Relaxed structures from a DFT study of TiBr2 adsorbed on Al-terminated γ-TiAl(110)

They can include metastable forms and reference structures, such as a clean host or a free molecule. Learned potentials proposed many of the starting structures, and made any amorphous part.

A slab (Al48Br2Ti37, net moment 0.4 μB), relaxed in rev-vdW-DF2 with the first 48 atoms held:
87
Lattice="12.1905 0 0 -4.0635 11.2331 0 0 0 25" pbc="T T F"
Al 0 1.404 6
Al 4.064 1.404 6
Al 8.127 1.404 6
Al 0 4.212 6
Al 4.064 4.212 6
Al 8.127 4.212 6
Al 0 7.021 6
Al 4.064 7.021 6
Al 8.127 7.021 6
Al 0 9.829 6
Al 4.064 9.829 6
Al 8.127 9.829 6
Ti 2.032 0 7.404
Ti 6.095 0 7.404
Ti 10.159 0 7.404
Ti 2.032 2.808 7.404
Ti 6.095 2.808 7.404
Ti 10.159 2.808 7.404
Ti -2.032 5.617 7.404
Ti 2.032 5.617 7.404
Ti 6.095 5.617 7.404
Ti -2.032 8.425 7.404
Ti 2.032 8.425 7.404
Ti 6.095 8.425 7.404
Al 0 1.404 8.808
Al 4.064 1.404 8.808
Al 8.127 1.404 8.808
Al 0 4.212 8.808
Al 4.064 4.212 8.808
Al 8.127 4.212 8.808
Al 0 7.021 8.808
Al 4.064 7.021 8.808
Al 8.127 7.021 8.808
Al 0 9.829 8.808
Al 4.064 9.829 8.808
Al 8.127 9.829 8.808
Ti 2.032 0 10.212
Ti 6.095 0 10.212
Ti 10.159 0 10.212
Ti 2.032 2.808 10.212
Ti 6.095 2.808 10.212
Ti 10.159 2.808 10.212
Ti -2.032 5.617 10.212
Ti 2.032 5.617 10.212
Ti 6.095 5.617 10.212
Ti -2.032 8.425 10.212
Ti 2.032 8.425 10.212
Ti 6.095 8.425 10.212
Al -0.002 1.394 11.634
Al 4.068 1.415 11.64
Al 8.128 1.408 11.628
Al -0.001 4.197 11.619
Al 8.139 4.218 11.625
Al 0.001 7.036 11.62
Al 4.051 7.016 11.625
Al 0.002 9.839 11.634
Al 4.063 9.825 11.628
Al 8.123 9.818 11.64
Al 4.062 4.211 11.65
Al 8.129 7.022 11.65
Ti 6.103 0.024 13.038
Ti 10.155 2.809 13.041
Ti -1.961 5.618 13.021
Ti 1.961 5.615 13.021
Ti 2.036 8.424 13.041
Ti 6.088 11.21 13.038
Ti 2.032 0 13.051
Ti 2.02 2.808 13.053
Ti 6.116 2.841 13.08
Ti 6.095 5.617 13.078
Ti -2.02 8.426 13.053
Ti 6.074 8.392 13.08
Al 8.145 1.396 14.347
Al 4.045 9.837 14.347
Al -0.014 1.394 14.36
Al 4.059 1.413 14.366
Al -0.011 4.199 14.376
Al 4.008 4.217 14.404
Al 8.241 4.208 14.422
Al 0.011 7.034 14.376
Al 3.95 7.025 14.423
Al 8.183 7.016 14.404
Al 0.014 9.839 14.36
Al 8.131 9.82 14.366
Ti 6.095 5.616 15.701
Br 7.626 4.167 17.022
Br 4.567 7.067 17.022

A slab (Al48Br2Ti37, net moment 0.5 μB), relaxed in rev-vdW-DF2 with the first 48 atoms held:
87
Lattice="12.1905 0 0 -4.0635 11.2331 0 0 0 25" pbc="T T F"
Al 0 1.404 6
Al 4.064 1.404 6
Al 8.127 1.404 6
Al 0 4.212 6
Al 4.064 4.212 6
Al 8.127 4.212 6
Al 0 7.021 6
Al 4.064 7.021 6
Al 8.127 7.021 6
Al 0 9.829 6
Al 4.064 9.829 6
Al 8.127 9.829 6
Ti 2.032 0 7.404
Ti 6.095 0 7.404
Ti 10.159 0 7.404
Ti 2.032 2.808 7.404
Ti 6.095 2.808 7.404
Ti 10.159 2.808 7.404
Ti -2.032 5.617 7.404
Ti 2.032 5.617 7.404
Ti 6.095 5.617 7.404
Ti -2.032 8.425 7.404
Ti 2.032 8.425 7.404
Ti 6.095 8.425 7.404
Al 0 1.404 8.808
Al 4.064 1.404 8.808
Al 8.127 1.404 8.808
Al 0 4.212 8.808
Al 4.064 4.212 8.808
Al 8.127 4.212 8.808
Al 0 7.021 8.808
Al 4.064 7.021 8.808
Al 8.127 7.021 8.808
Al 0 9.829 8.808
Al 4.064 9.829 8.808
Al 8.127 9.829 8.808
Ti 2.032 0 10.212
Ti 6.095 0 10.212
Ti 10.159 0 10.212
Ti 2.032 2.808 10.212
Ti 6.095 2.808 10.212
Ti 10.159 2.808 10.212
Ti -2.032 5.617 10.212
Ti 2.032 5.617 10.212
Ti 6.095 5.617 10.212
Ti -2.032 8.425 10.212
Ti 2.032 8.425 10.212
Ti 6.095 8.425 10.212
Al 4.085 1.414 11.615
Al 8.111 1.42 11.616
Al -0.004 4.192 11.638
Al 4.063 4.215 11.626
Al 8.129 4.225 11.631
Al -0.004 7.01 11.627
Al 4.058 7.013 11.633
Al 8.134 7.044 11.638
Al 0.021 9.818 11.615
Al 4.045 9.813 11.617
Al -0.005 1.387 11.664
Al 8.125 9.847 11.663
Ti 6.111 0 13.009
Ti 10.013 -0.001 13.032
Ti 6.086 2.828 13.043
Ti 10.13 2.788 13.047
Ti 2.019 5.584 13.039
Ti 6.109 5.637 13.039
Ti 10.151 5.63 13.047
Ti 2.011 8.403 13.044
Ti 6.073 8.449 13.047
Ti 2.182 0.001 13.069
Ti 2.039 2.764 13.079
Ti -2.021 8.467 13.081
Al 4.087 4.238 14.338
Al 0.019 6.988 14.346
Al -0.08 1.361 14.399
Al 8.081 1.419 14.378
Al -0.019 4.184 14.367
Al 8.12 4.225 14.361
Al 4.046 7.015 14.352
Al 8.124 7.051 14.369
Al 4.014 9.811 14.377
Al 8.051 9.875 14.397
Al 4.176 1.438 14.458
Al 0.11 9.796 14.46
Ti 2.08 0.003 15.658
Br 3.2 1.86 16.934
Br -0.865 9.38 16.936

A slab (Al48Br2Ti37, net moment 0.5 μB), relaxed in rev-vdW-DF2 with the first 48 atoms held:
87
Lattice="12.1905 0 0 -4.0635 11.2331 0 0 0 25" pbc="T T F"
Al 0 1.404 6
Al 4.064 1.404 6
Al 8.127 1.404 6
Al 0 4.212 6
Al 4.064 4.212 6
Al 8.127 4.212 6
Al 0 7.021 6
Al 4.064 7.021 6
Al 8.127 7.021 6
Al 0 9.829 6
Al 4.064 9.829 6
Al 8.127 9.829 6
Ti 2.032 0 7.404
Ti 6.095 0 7.404
Ti 10.159 0 7.404
Ti 2.032 2.808 7.404
Ti 6.095 2.808 7.404
Ti 10.159 2.808 7.404
Ti -2.032 5.617 7.404
Ti 2.032 5.617 7.404
Ti 6.095 5.617 7.404
Ti -2.032 8.425 7.404
Ti 2.032 8.425 7.404
Ti 6.095 8.425 7.404
Al 0 1.404 8.808
Al 4.064 1.404 8.808
Al 8.127 1.404 8.808
Al 0 4.212 8.808
Al 4.064 4.212 8.808
Al 8.127 4.212 8.808
Al 0 7.021 8.808
Al 4.064 7.021 8.808
Al 8.127 7.021 8.808
Al 0 9.829 8.808
Al 4.064 9.829 8.808
Al 8.127 9.829 8.808
Ti 2.032 0 10.212
Ti 6.095 0 10.212
Ti 10.159 0 10.212
Ti 2.032 2.808 10.212
Ti 6.095 2.808 10.212
Ti 10.159 2.808 10.212
Ti -2.032 5.617 10.212
Ti 2.032 5.617 10.212
Ti 6.095 5.617 10.212
Ti -2.032 8.425 10.212
Ti 2.032 8.425 10.212
Ti 6.095 8.425 10.212
Al -0.001 1.387 11.615
Al 4.055 1.4 11.636
Al 8.137 1.399 11.636
Al 0.002 4.227 11.61
Al 4.059 4.218 11.637
Al 8.13 4.217 11.637
Al 0.004 7.038 11.627
Al 4.068 7.014 11.64
Al 8.118 7.007 11.638
Al 0.006 9.842 11.641
Al 4.062 9.834 11.641
Al 8.122 9.818 11.631
Ti 2.023 0.003 13.047
Ti 1.962 2.806 13.003
Ti 10.23 2.806 13.004
Ti -2.004 5.621 13.028
Ti 2.008 5.629 13.029
Ti -2.038 8.426 13.037
Ti 6.097 8.4 13.043
Ti 6.099 11.232 13.045
Ti 6.101 0.041 13.123
Ti 6.093 2.784 13.078
Ti 6.092 5.566 13.116
Ti 2.037 8.455 13.052
Al -0.002 1.394 14.378
Al 0.003 4.22 14.364
Al 3.97 4.227 14.36
Al 8.217 4.226 14.358
Al 0 7.037 14.357
Al 4.043 7.022 14.365
Al 8.146 7.017 14.363
Al -0.015 9.833 14.363
Al 4.085 9.826 14.367
Al 8.122 9.822 14.363
Al 3.935 1.405 14.473
Al 8.259 1.405 14.473
Ti 6.096 2.797 15.644
Br 4.177 1.809 17.029
Br 8.014 1.805 17.029
